Relaxed structures: amorphous SiO2/HfO2 with an oxide layer of 75% Pa and 25% Zr

Each slab has the added oxide between SiO2 below and HfO2 above. Learned potentials melted, quenched and relaxed it. DFT then relaxed only its middle, for up to 12 steps.

A slab (Hf24O115Pa6Si24Zr2), relaxed in r2SCAN:
171
Lattice="10.5 0 0 0 10.5 0 0 0 30" pbc="T T F"
O 0.204 5.249 5.485
O 2.096 7.242 5.618
O 9.776 2.42 5.74
O 10 7.893 5.84
O 7.37 8.236 5.823
O 7.091 1.838 5.885
O 8.949 10.359 5.949
O 4.869 7.239 5.954
Si 0.604 6.722 6.106
Si 10.411 3.842 6.322
Si 8.625 1.405 6.372
Si 8.78 8.806 6.422
O 4.255 3.054 6.49
Si 3.409 7.758 6.463
O 3.461 9.398 6.487
Si 6.324 7.329 6.676
Si 5.748 2.313 6.773
O 1.421 3.504 6.905
O 7.015 5.874 6.865
O 9.135 4.276 7.234
O 5.224 0.851 7.294
Si 2.862 2.906 7.412
Si 3.783 0.12 7.519
O 2.651 1.291 7.481
O 6.499 3.457 7.645
Si 7.624 4.631 7.689
O 0.657 6.54 7.723
O 3.221 7.095 7.941
O 8.755 1.414 8.015
O 6.136 8.044 8.139
O 8.639 8.682 8.07
Si 1.826 6.92 8.764
O 3.176 3.6 8.87
Si 7.291 8.768 9.03
O 3.758 9.966 8.98
O 7.843 4.937 9.253
O 7.026 10.352 9.277
Si 8.149 1.044 9.461
O 2.276 5.808 9.844
O 1.229 8.061 9.773
O 7.398 2.363 10.012
Si 2.332 4.235 10.092
O 0.75 3.777 10.172
O 7.41 8.024 10.444
O 9.313 0.69 10.499
Si 7.471 3.905 10.47
Si 4.115 10.255 10.548
O 4.583 1.311 10.731
O 10.175 6.179 10.757
Si 0.438 7.581 11.13
O 5.156 9.151 11.077
O 6.071 4.127 11.216
Si 10.297 4.634 11.187
O 3.076 4.016 11.517
O 8.788 4.06 11.475
O 2.842 10.061 11.559
Si 6.591 8.706 11.687
O 9.963 8.64 11.802
Zr 4.767 2.809 11.954
O 7.369 10.004 12.198
Zr 9.285 0.024 12.371
O 1.483 7.207 12.369
O 0.461 4.453 12.666
O 6.413 7.624 12.851
Si 2.45 0.043 13.048
O 2.961 1.643 13.127
O 0.863 10.353 13.233
O 5.849 2.031 13.413
O 4.399 6.024 13.404
O 8.504 1.61 13.549
Pa 2.304 5.562 13.525
O 7.026 5.227 13.75
Si 5.922 6.442 13.817
O 9.593 6.38 13.892
Pa 8.973 4.523 14.185
O 9.027 9.37 14.188
O 3.222 3.85 14.331
Si 7.081 1.591 14.371
O 3.226 9.947 14.367
Pa 0.243 8.265 14.509
Si 2.803 2.336 14.62
O 1.871 7.045 14.967
O 6.689 0.174 15.199
O 1.404 1.892 15.218
O 0.651 4.654 15.281
O 5.931 7.004 15.342
O 7.347 2.744 15.504
O 4.015 1.947 15.673
O 0.367 9.727 16.143
Hf 8.359 9.761 16.12
O 8.557 4.799 16.208
O 9.267 7.745 16.221
Pa 4.335 10.325 16.271
O 9.018 1.012 16.718
O 3.901 8.438 16.686
Si 0.841 4.247 16.849
Hf 0.629 1.083 16.89
O 10.257 3.04 17.149
Hf 5.197 6.911 17.146
O 2.264 3.599 17.253
O 4.523 5.103 17.265
Hf 8.145 2.837 17.395
Hf 4.223 3.133 17.445
Hf 8.97 6.273 17.532
O 2.559 0.7 17.671
O 5.307 0.959 17.714
O 7.529 9.217 17.758
O 6.237 3.405 18.029
O 0.374 5.362 17.965
O 6.977 6.511 18.044
O 5.425 8.433 18.76
O 8.502 4.565 18.861
O 0.346 1.169 18.968
O 7.829 1.501 19.015
O 2.199 8.182 19.095
O 9.349 7.392 19.171
O 4.005 2.527 19.347
Hf 7.56 8.499 19.574
Hf 2.352 1.236 19.7
Pa 6.301 4.932 19.656
O 4.51 6.224 19.726
Hf 5.766 1.28 19.755
O 4.018 0.012 20.049
Hf 0.08 4.492 20.111
Hf 0.398 8.29 20.105
Pa 3.937 8.308 20.134
O 9.234 9.617 20.234
Hf 9.344 1.182 20.305
O 1.518 3.1 20.478
O 6.448 3.013 20.646
O 0.989 6.412 20.644
O 7.025 6.692 20.624
O 6.642 10.074 20.58
O 9.379 3.095 20.705
O 1.484 10.049 20.663
O 0.087 1.28 22.224
O 5.336 1.279 22.226
O 0.087 4.778 22.222
O 5.336 4.779 22.227
O 0.086 8.285 22.224
O 5.337 8.278 22.223
O 2.615 1.283 22.419
O 7.865 1.277 22.424
O 2.615 4.782 22.421
O 7.863 4.776 22.421
O 2.614 8.284 22.416
O 7.864 8.28 22.422
Hf 1.501 3.032 22.707
Hf 6.749 3.026 22.71
Hf 1.5 6.534 22.704
Hf 6.75 6.528 22.709
Hf 1.498 10.034 22.705
Hf 6.75 10.029 22.71
Hf 4.084 1.28 23.81
Hf 9.337 1.278 23.812
Hf 4.086 4.781 23.812
Hf 9.337 4.777 23.808
Hf 4.084 8.282 23.807
Hf 9.337 8.281 23.81
O 0.132 3.032 24.18
O 2.939 3.033 24.236
O 5.381 3.029 24.184
O 8.19 3.029 24.237
O 0.133 6.533 24.177
O 2.94 6.534 24.231
O 5.383 6.533 24.183
O 8.192 6.528 24.232
O 0.128 10.034 24.18
O 2.933 10.033 24.235
O 5.375 10.029 24.178
O 8.185 10.029 24.243

A slab (Hf24O115Pa6Si24Zr2), relaxed in r2SCAN:
171
Lattice="10.5 0 0 0 10.5 0 0 0 30" pbc="T T F"
O 7.592 0.254 5.427
O 5.003 0.852 5.417
O 8.409 8.034 5.432
O 2.281 0.068 5.703
O 10.147 10.115 5.653
O 7.334 5.437 5.804
O 4.732 4.597 5.867
O 6.743 2.852 5.973
Si 8.635 9.6 5.954
Si 6.46 1.243 6.087
O 2.041 4.934 6.14
Si 3.574 0.929 6.215
O 3.147 2.494 6.17
O 9.927 5.965 6.237
Si 8.407 6.592 6.263
Si 6.264 4.363 6.422
Si 3.355 4.049 6.555
Si 0.918 10.482 6.601
Si 0.693 5.272 7.008
O 0.814 1.424 7.324
O 8.428 9.501 7.564
O 3.861 0.274 7.691
O 6.341 0.931 7.68
O 0.218 3.897 7.673
O 7.872 6.981 7.755
O 0.94 9.397 7.805
O 5.873 8.886 7.871
O 6.105 4.55 8.054
O 3.555 4.084 8.181
O 1.153 6.205 8.236
Si 7.405 8.448 8.259
Si 5.293 10.36 8.332
Si 0.314 2.493 8.414
O 9.287 2.164 8.807
Si 4.897 4.13 9.095
Si 0.474 9.372 9.362
O 9.656 10.255 9.6
O 1.216 2.588 9.756
Si 1.125 6.625 9.772
O 0.122 7.877 9.827
O 5.245 0.164 9.917
O 5.285 2.765 9.86
O 7.453 8.492 9.863
Si 9.021 1.151 10.036
O 4.734 5.299 10.185
O 2.653 6.97 10.2
O 1.666 9.878 10.308
O 7.502 1.265 10.453
Si 5.897 1.478 10.632
O 0.592 5.548 10.853
Si 3.74 6.16 11.098
Si 0.993 2.221 11.321
O 9.997 1.486 11.368
Si 7.475 8.406 11.483
O 2.182 1.301 11.844
Si 2.145 10.172 11.835
O 7.414 6.849 11.911
O 4.543 7.188 11.993
O 8.764 9.179 12.043
O 3.629 9.65 12.013
O 2.912 5.162 12.097
O 5.643 1.662 12.219
Si 1.277 5.041 12.236
O 6.18 9.146 12.152
O 0.914 3.466 12.33
Si 4.719 8.655 12.65
O 1.103 9.667 12.971
Hf 9.558 0.064 13.194
O 5.951 5.065 13.305
Si 7.247 6.065 13.323
O 8.02 1.26 13.359
Si 6.464 1.432 13.616
O 8.653 5.352 13.644
O 0.853 5.667 13.618
O 0.373 1.466 14.068
O 3.236 2.886 14.142
O 4.419 8.552 14.223
O 5.884 0.21 14.479
O 7.008 7.075 14.585
O 6.225 2.683 14.674
Pa 4.578 4.294 14.735
O 9.724 9.598 14.901
Zr 9.911 5.912 15.076
Pa 1.336 2.805 15.192
O 2.89 0.393 15.375
Pa 1.156 9.587 15.547
O 0.998 7.273 15.615
O 2.51 4.636 15.817
O 10.297 4.145 15.865
O 4.584 6.212 15.872
Pa 4.677 9.857 15.95
O 7.243 4.692 16.248
Hf 2.676 6.581 16.475
O 2.961 8.572 16.493
O 0.729 1.204 16.633
O 8.368 1.323 16.597
O 9.018 7.125 16.551
Zr 6.861 2.65 16.7
Pa 6.785 6.649 16.676
O 4.894 3.673 16.853
O 6.071 8.55 16.958
O 5.475 1.127 17.265
O 0.246 9.37 17.557
Pa 9.728 0.912 18.118
O 2.857 6.061 18.386
O 7.993 2.999 18.502
Hf 9.656 7.872 18.484
O 2.894 2.708 18.585
O 0.252 6.081 18.55
O 8.421 9.579 18.595
O 3.358 10.06 18.589
O 0.115 2.916 18.662
Hf 4.17 4.447 18.655
O 8.188 6.28 18.706
O 5.689 5.722 18.812
Hf 4.327 1.231 18.974
Hf 9.544 4.559 19.103
O 5.324 3.097 19.615
O 0.729 0.738 19.78
O 0.688 8.155 19.863
O 5.97 0.724 20.05
Hf 1.596 2.698 20.129
Hf 1.733 6.293 20.129
O 5.951 8.17 20.074
Hf 2.107 9.637 20.096
Hf 6.901 6.484 20.239
Hf 7.224 9.642 20.21
Hf 7.109 2.534 20.258
O 0.49 4.524 20.53
O 3.089 4.542 20.532
O 8.442 1.005 20.605
O 3.101 1.062 20.695
O 8.14 4.443 20.654
O 3.033 7.888 20.687
O 8.468 7.92 20.653
O 1.945 2.721 22.29
O 7.194 2.724 22.3
O 1.942 6.225 22.294
O 7.189 6.227 22.306
O 1.94 9.716 22.29
O 7.188 9.72 22.302
O 4.474 2.72 22.491
O 9.721 2.722 22.495
O 4.472 6.22 22.488
O 9.718 6.222 22.494
O 4.47 9.718 22.496
O 9.717 9.717 22.498
Hf 3.36 0.969 22.773
Hf 8.608 0.97 22.784
Hf 3.358 4.47 22.772
Hf 8.606 4.471 22.787
Hf 3.355 7.968 22.775
Hf 8.602 7.97 22.789
Hf 0.698 2.718 23.878
Hf 5.943 2.719 23.884
Hf 0.693 6.219 23.88
Hf 5.938 6.219 23.887
Hf 0.697 9.716 23.879
Hf 5.942 9.718 23.887
O 1.991 0.966 24.243
O 1.992 4.465 24.247
O 4.796 0.971 24.307
O 7.238 0.971 24.255
O 10.051 0.97 24.307
O 4.795 4.472 24.304
O 7.238 4.467 24.262
O 10.05 4.472 24.309
O 1.991 7.971 24.253
O 4.795 7.966 24.307
O 7.238 7.974 24.267
O 10.049 7.967 24.311

A slab (Hf24O115Pa6Si24Zr2), relaxed in r2SCAN:
171
Lattice="10.5 0 0 0 10.5 0 0 0 30" pbc="T T F"
O 1.678 7.81 5.347
O 2.26 10.498 5.58
O 1.025 2.388 5.789
O 1.518 5.007 5.845
O 9.948 6.637 5.812
O 4.038 8.484 5.999
O 7.526 5.428 6.118
Si 1.042 6.544 6.128
Si 2.509 8.99 6.105
O 3.497 2.172 6.445
Si 2.102 1.363 6.455
O 5.747 3.474 6.519
O 9.637 4.157 6.538
O 5.216 6.1 6.479
O 5.687 0.768 6.605
Si 0.705 3.779 6.564
Si 9.001 5.64 6.666
Si 6.244 4.941 6.965
Si 4.938 7.596 7.007
Si 4.978 2.168 7.059
O 6.199 8.6 7.279
O 1.365 6.654 7.727
O 2.074 9.091 7.657
Si 6.011 10.142 7.746
O 1.629 1.094 8.003
O 0.963 3.523 8.166
O 8.922 6.267 8.158
O 7.383 0.137 8.414
O 4.189 7.248 8.375
O 9.574 1.588 8.463
O 6.573 4.87 8.572
O 4.911 2.234 8.702
Si 1.471 7.997 8.653
Si 0.591 2.062 8.806
O 4.709 10.22 8.772
O 10.448 8.305 9.08
Si 8.236 1.189 9.282
O 7.408 2.568 9.357
Si 9.177 7.295 9.382
O 7.719 7.941 9.75
Si 4.718 0.998 9.763
Si 6.939 3.998 9.882
Si 3.882 7.123 9.934
O 2.41 7.901 10.008
O 0.84 2.049 10.389
O 3.615 5.6 10.375
O 3.461 0.988 10.748
O 8.227 4.559 10.66
O 5.17 7.7 10.749
O 8.442 0.616 10.777
O 5.937 0.899 10.804
O 9.662 6.663 10.817
O 5.678 4.099 10.886
Si 6.764 7.845 11.088
Si 4.267 4.612 11.485
Si 7.137 0.298 11.703
Si 8.661 5.699 11.713
O 3.37 3.32 11.786
O 0.173 10.436 11.797
Si 0.618 1.491 11.907
O 6.948 9.211 11.912
O 7.291 6.586 11.985
Si 3.425 1.761 12.197
O 1.51 6.683 12.471
Pa 0.718 8.518 12.581
O 10.302 2.64 12.675
O 2 1.335 12.799
O 4.263 5.444 12.897
O 9.402 5.081 12.96
O 7.155 0.993 13.139
O 4.553 1.338 13.26
O 6.151 3.404 13.513
O 9.545 7.886 13.575
Si 10.322 3.937 13.69
Si 5.989 1.861 13.906
O 1.263 4.541 14.115
O 2.338 8.337 14.139
Zr 2.579 6.219 14.161
Hf 5.565 5.04 14.521
O 0.34 9.841 14.456
O 9.433 3.378 14.946
O 7.285 5.681 15.111
O 4.479 6.636 15.193
O 6.107 1.598 15.491
Hf 9.511 8.524 15.49
Pa 2.017 10.027 15.77
O 4.76 3.99 15.931
O 3.017 1.308 16.02
O 10.082 6.439 16.014
O 8.517 10.376 15.997
O 2.237 6.273 16.143
O 0.571 1.195 16.436
Pa 9.213 2.025 16.586
O 7.92 7.897 16.563
O 3.543 8.948 16.739
Pa 8.326 5.655 16.866
O 0.407 8.913 16.977
Hf 5.585 2.685 17.135
O 7.599 3.391 17.085
O 0.185 3.56 17.284
Pa 4.061 7.12 17.399
Hf 1.007 5.494 17.49
Zr 2.036 2.273 17.571
Pa 7.469 9.725 17.861
O 6.364 1.006 18.104
O 2.505 4.217 18.212
O 5.025 5.624 18.236
O 5.729 8.574 18.33
O 1.92 0.084 18.429
O 9.277 0.524 18.411
O 4.039 1.927 18.374
O 9.846 5.907 18.571
O 2.098 6.789 18.631
O 7.403 6.024 18.651
Hf 0.098 9.559 19.012
O 8.783 8.541 19.071
O 6.085 3.32 19.378
O 1.432 2.348 19.606
Hf 5.481 1.517 20
Hf 6.049 5.205 20.013
O 3.878 7.768 20.128
Hf 8.86 6.725 20.166
Hf 2.414 0.749 20.292
Hf 2.583 3.877 20.28
O 0.326 7.862 20.306
O 6.808 10.389 20.331
Hf 5.601 8.699 20.398
Hf 2.089 7.063 20.631
O 6.962 7.342 20.643
O 1.115 5.216 20.783
O 4.069 5.174 20.826
O 4.209 10.342 20.76
O 0.705 10.399 20.808
O 3.779 2.301 20.864
O 7.839 5.038 20.897
O 2.338 3.647 22.486
O 5.841 3.647 22.487
O 9.341 3.648 22.489
O 2.34 8.897 22.474
O 5.838 8.899 22.475
O 9.341 8.902 22.473
O 2.339 0.923 22.669
O 5.84 0.923 22.673
O 9.34 0.928 22.671
O 2.34 6.171 22.68
O 5.841 6.171 22.679
O 9.341 6.174 22.669
Hf 0.589 5.056 22.97
Hf 4.09 5.057 22.971
Hf 7.591 5.056 22.971
Hf 0.589 10.308 22.957
Hf 4.088 10.307 22.955
Hf 7.59 10.31 22.956
Hf 2.34 2.389 24.065
Hf 5.84 2.389 24.067
Hf 9.34 2.39 24.069
Hf 2.34 7.645 24.062
Hf 5.841 7.646 24.061
Hf 9.341 7.644 24.056
O 0.591 3.682 24.442
O 4.088 3.682 24.44
O 7.589 3.682 24.443
O 0.589 8.935 24.427
O 4.088 8.936 24.428
O 7.586 8.935 24.425
O 0.59 1.24 24.488
O 4.088 1.24 24.485
O 7.59 1.24 24.489
O 0.585 6.495 24.491
O 4.09 6.495 24.494
O 7.594 6.496 24.491

A slab (Hf24O115Pa6Si24Zr2), relaxed in r2SCAN:
171
Lattice="10.5 0 0 0 10.5 0 0 0 30" pbc="T T F"
O 0.426 2.668 5.337
O 5.72 2.302 5.402
O 3.056 2.138 5.459
O 8.345 2.953 5.49
O 6.562 4.777 5.968
Si 6.883 3.196 6.097
Si 9.728 3.36 6.198
Si 4.426 1.811 6.25
Si 1.737 2.535 6.293
O 10.031 4.957 6.323
O 4.343 6.039 6.292
O 3.531 8.483 6.37
O 1.696 6.511 6.471
O 4.562 0.267 6.627
Si 3.181 6.99 6.872
Si 5.746 5.693 7.017
O 1.871 3.975 7.061
Si 0.891 5.282 7.163
O 1.403 1.349 7.369
O 6.633 6.939 7.505
Si 4.098 9.515 7.493
O 4.299 2.592 7.673
O 6.863 2.815 7.692
O 9.836 2.84 7.752
O 9.449 0.381 8.227
Si 0.095 1.511 8.325
O 5.412 4.876 8.378
O 5.341 8.984 8.382
Si 5.512 3.273 8.492
O 3.284 7.019 8.507
O 7.892 8.933 8.554
O 2.936 9.624 8.645
O 0.522 5.616 8.701
Si 6.588 8.017 8.709
Si 8.505 10.207 9.372
Si 2.723 8.232 9.456
O 1.178 7.896 9.816
O 7.484 0.854 9.913
O 0.594 1.69 9.85
O 5.598 2.71 9.996
Si 0.727 6.345 10.109
O 6.385 7.355 10.136
O 9.259 9.688 10.711
O 3.587 8.28 10.791
O 2.932 0.819 10.943
Si 6.464 1.648 10.889
O 1.939 5.662 10.979
O 9.882 6.257 10.964
Si 1.407 1.313 11.174
O 5.474 0.498 11.477
Si 6.539 6.993 11.685
O 6.833 5.393 11.812
O 0.733 0.161 12.045
Si 4.014 0.523 12.12
O 1.476 2.622 12.147
O 7.033 2.476 12.156
Si 9.871 9.799 12.206
O 7.798 7.772 12.307
Si 3.828 8.125 12.364
Si 2.219 5.642 12.574
O 5.263 7.444 12.563
O 3.275 4.409 12.898
O 10.342 8.389 12.864
O 3.742 9.645 12.938
Pa 9.345 6.532 12.999
O 2.788 7.087 13.034
O 3.842 1.797 13.152
Si 2.666 2.918 13.191
O 8.963 0.103 13.306
Zr 7.048 4.115 13.318
O 9.082 4.318 13.426
O 0.857 5.326 13.37
O 7.36 5.972 14.313
O 2.175 2.958 14.743
O 5.613 4.217 14.893
O 6.492 10.389 15.126
Pa 8.604 0.569 15.341
Pa 0.002 4.086 15.27
O 9.876 6.228 15.264
O 8.807 2.733 15.371
O 2.736 8.822 15.555
O 2.474 5.428 15.657
Zr 3.819 3.954 15.805
O 4.923 7.528 15.835
O 9.87 9.288 15.823
O 0.339 1.127 16.001
Hf 6.385 6.03 15.989
O 7.369 7.887 16.427
Pa 1.489 10.024 16.461
Hf 3.029 7.056 16.721
Pa 5.692 9.33 16.712
Pa 9.434 7.447 16.978
O 4.017 0.259 17.134
O 0.431 4.591 17.142
O 4.577 5.395 17.098
O 7.796 0.126 17.235
O 7.871 5.426 17.176
O 1.04 7.819 17.159
O 4.2 2.75 17.33
Si 4.443 1.409 18.2
O 3.743 8.306 18.245
O 2.54 6.217 18.615
O 1.565 10.156 18.676
O 5.96 1.22 18.833
O 9.17 8.776 18.791
O 6.294 9.021 18.828
O 9.574 6.3 18.914
O 2.482 3.874 19.038
O 6.098 3.884 19.039
O 6.044 6.368 19.002
O 9.456 3.781 19.117
Hf 0.808 5.105 19.199
Hf 4.361 5.118 19.162
Hf 7.76 5.155 19.231
O 9.685 0.758 19.303
Hf 7.759 10.375 19.267
O 3.644 1.41 19.619
Si 0.572 0.081 19.84
Hf 2.81 7.897 20.038
O 0.936 6.818 20.445
Hf 6.119 2.584 20.51
Hf 9.53 7.71 20.5
Hf 5.989 7.815 20.464
Hf 9.503 2.497 20.559
Hf 2.524 2.698 20.582
O 4.172 6.543 20.605
O 0.951 1.399 20.727
O 7.738 1.385 20.673
O 7.827 6.605 20.713
O 4.3 9.049 20.942
O 0.537 9.34 20.89
O 4.327 3.763 20.955
O 0.741 3.94 20.969
O 7.735 3.854 20.997
O 7.767 9.153 20.974
O 2.52 2.743 22.637
O 6.028 2.74 22.641
O 9.518 2.742 22.641
O 2.519 7.995 22.631
O 6.023 7.989 22.633
O 9.518 7.994 22.63
O 2.522 0.021 22.827
O 6.021 0.017 22.822
O 9.518 0.021 22.825
O 2.518 5.267 22.834
O 6.02 5.267 22.833
O 9.516 5.268 22.833
Hf 7.768 4.15 23.128
Hf 0.766 4.153 23.123
Hf 4.269 4.155 23.125
Hf 0.768 9.406 23.111
Hf 4.27 9.404 23.114
Hf 7.769 9.4 23.11
Hf 2.521 1.489 24.22
Hf 6.021 1.482 24.22
Hf 9.518 1.485 24.22
Hf 2.516 6.743 24.217
Hf 6.019 6.74 24.219
Hf 9.517 6.742 24.216
O 0.769 0.339 24.639
O 4.273 0.339 24.643
O 7.767 0.334 24.64
O 0.77 2.78 24.595
O 4.268 2.781 24.594
O 7.769 2.777 24.602
O 0.766 5.593 24.647
O 4.268 5.595 24.646
O 7.766 5.591 24.65
O 0.765 8.034 24.583
O 4.265 8.035 24.589
O 7.769 8.032 24.589

A slab (Hf24O115Pa6Si24Zr2), relaxed in r2SCAN:
171
Lattice="10.5 0 0 0 10.5 0 0 0 30" pbc="T T F"
O 8.34 2.939 5.301
O 9.342 5.638 5.54
O 2.795 9.296 5.731
O 4.373 0.968 5.888
O 0.444 3.66 5.899
O 0.24 7.899 5.864
Si 9.357 4.074 5.987
O 2.63 5.498 6.005
O 7.881 7.636 6.261
O 5.598 9.187 6.311
O 5.832 3.13 6.429
Si 9.432 7.019 6.407
Si 4.148 9.952 6.436
O 2.979 3.093 6.505
Si 1.805 4.212 6.63
O 5.072 6.774 6.598
Si 1.552 8.604 6.603
Si 4.413 2.364 6.737
Si 7.42 2.819 6.709
Si 6.339 7.835 6.875
Si 3.541 6.37 7.053
O 8.438 3.956 7.385
O 2.469 7.542 7.468
O 0.802 9.751 7.467
O 7.462 1.465 7.642
O 9.897 6.681 7.948
O 3.784 10.035 8.028
O 1.189 4.68 8.087
O 4.423 2.023 8.325
O 3.766 5.393 8.328
O 6.7 7.83 8.453
Si 0.62 0.262 8.706
O 9.77 1.144 8.693
O 1.883 1.278 8.707
Si 3.447 0.871 8.89
Si 0.252 5.694 8.948
Si 8.202 1.289 9.097
O 7.892 2.655 9.876
Si 4.237 5.514 9.88
O 5.811 5.843 9.913
O 1.076 6.707 9.893
O 9.781 4.957 10.018
Si 6.618 7.248 9.981
O 0.621 9.841 10.015
O 7.949 0.059 10.164
O 3.765 0.557 10.403
O 3.508 6.776 10.616
O 3.951 4.127 10.655
O 8.034 6.834 10.678
O 5.821 8.324 10.898
Si 2.003 6.939 11.172
Si 8.911 5.573 11.26
Si 7.559 2.869 11.444
O 5.977 2.699 11.631
Si 0.774 9.755 11.598
Si 8.256 0.065 11.796
O 8.028 4.349 11.859
O 1.62 8.381 11.859
Si 3.371 0.666 11.952
Si 4.566 3.405 11.985
O 1.776 0.387 12.184
O 8.309 1.637 12.229
O 9.734 9.869 12.2
O 3.605 2.173 12.448
O 1.887 5.935 12.425
Si 5.63 8.983 12.376
O 9.805 6.114 12.496
O 7.037 9.811 12.542
O 4.341 10.025 12.584
O 4.739 4.434 13.193
Si 0.611 5.893 13.487
O 5.201 7.911 13.507
O 0.701 4.471 14.205
O 0.764 7.222 14.428
Pa 3.253 8.008 14.634
O 1.957 9.581 14.944
O 10.45 0.624 15.043
O 7.91 9.482 15.112
O 6.193 2.661 15.32
O 2.966 2.789 15.308
Pa 4.727 4.164 15.329
O 3.36 5.982 15.349
Pa 10.042 9.231 15.307
Pa 0.96 2.821 15.645
O 9.448 2.973 15.59
O 4.326 9.594 15.675
O 6.618 5.162 16.104
Pa 6.381 10.109 16.432
Pa 7.749 3.045 16.789
O 9.137 7.818 16.794
O 2.783 7.941 16.795
O 7.926 0.983 16.964
Zr 2.573 10.097 16.981
O 1.19 4.444 17.146
O 5.146 1.054 17.243
Hf 7.602 6.53 17.242
O 6.172 8.045 17.182
O 0.629 9.338 17.176
O 4.219 4.568 17.337
O 8.805 4.812 17.391
O 1.401 1.283 17.5
Hf 2.657 6.015 17.452
O 1.001 6.591 18.574
O 3.708 9.87 18.728
O 9.437 2.729 18.84
O 6.604 3.02 18.776
Hf 10.369 4.847 18.833
Zr 10.234 8.222 18.785
O 6.449 6.262 18.945
O 3.941 6.463 18.936
O 9.107 10.019 18.923
O 8.952 6.58 18.987
O 6.335 9.92 18.972
O 4.038 2.843 19.119
Hf 0.064 0.972 19.209
Hf 5.335 1.265 19.257
Hf 5.221 8.1 19.262
Hf 5.102 4.653 19.353
O 1.065 9.46 19.71
O 1.345 4.051 19.854
O 1.598 1.276 20.444
Hf 8.037 2.937 20.487
Hf 7.872 9.889 20.526
O 6.854 1.255 20.643
Hf 2.728 2.973 20.602
Hf 7.815 6.351 20.63
Hf 2.768 9.962 20.589
O 6.72 8.112 20.662
O 6.752 4.575 20.752
O 9.31 4.699 20.795
O 9.281 8.219 20.902
O 4.084 8.439 20.913
O 4.109 1.052 20.955
O 9.369 1.163 20.955
O 4.065 4.547 21.013
O 2.911 2.928 22.645
O 8.162 2.928 22.636
O 2.912 6.427 22.647
O 8.163 6.428 22.635
O 2.911 9.93 22.646
O 8.162 9.929 22.636
O 0.189 2.925 22.836
O 5.437 2.924 22.841
O 0.19 6.425 22.834
O 5.437 6.423 22.839
O 0.188 9.923 22.837
O 5.437 9.924 22.841
Hf 4.324 1.174 23.133
Hf 9.576 1.174 23.121
Hf 4.324 4.673 23.132
Hf 9.576 4.674 23.12
Hf 4.325 8.173 23.131
Hf 9.576 8.174 23.12
Hf 1.659 2.923 24.228
Hf 6.913 2.923 24.223
Hf 1.658 6.423 24.228
Hf 6.912 6.423 24.222
Hf 1.659 9.923 24.229
Hf 6.913 9.922 24.223
O 0.512 1.174 24.649
O 2.953 1.177 24.605
O 8.206 1.176 24.593
O 0.512 4.675 24.65
O 2.953 4.674 24.604
O 8.206 4.676 24.591
O 2.953 8.176 24.602
O 8.205 8.175 24.59
O 5.766 1.173 24.654
O 5.766 4.673 24.653
O 0.511 8.172 24.65
O 5.765 8.173 24.654
